Relaxed surfaces of GeTe (Pnma)

Miller indices refer to the conventional cell with roughly a = 12.1 Å, b = 4.1 Å, c = 4.8 Å. A slab's termination, or an adsorbate's site, needn't be the most stable one. Unless it was free, the lattice is the bulk crystal's, which may come from another functional.

A (001) slab (12 Ge and 12 Te atoms), relaxed in r2SCAN+rVV10 with the first 12 atoms held:
24
Lattice="4.1399 0 0 0 11.8154 0 0 0 29.6083" pbc="T T F"
Te 3.105 4.23 11.362
Ge 1.035 10.281 11.765
Ge 1.035 4.373 13.207
Te 3.105 10.137 13.611
Te 1.035 1.678 13.68
Ge 3.105 7.442 14.083
Ge 3.105 1.535 15.525
Te 1.035 7.586 15.928
Te 3.105 4.23 15.998
Ge 1.035 10.281 16.401
Ge 1.035 4.373 17.843
Te 3.105 10.137 18.246
Ge 1.035 11.276 7.694
Te 1.035 1.903 8.971
Te 3.105 10.303 9.242
Ge 3.105 7.54 9.393
Ge 3.105 1.545 10.798
Te 1.035 7.58 11.243
Te 1.035 1.672 18.366
Ge 3.105 7.452 18.811
Ge 3.105 1.632 20.215
Te 3.105 4.395 20.367
Te 1.035 7.811 20.638
Ge 1.035 5.369 21.914
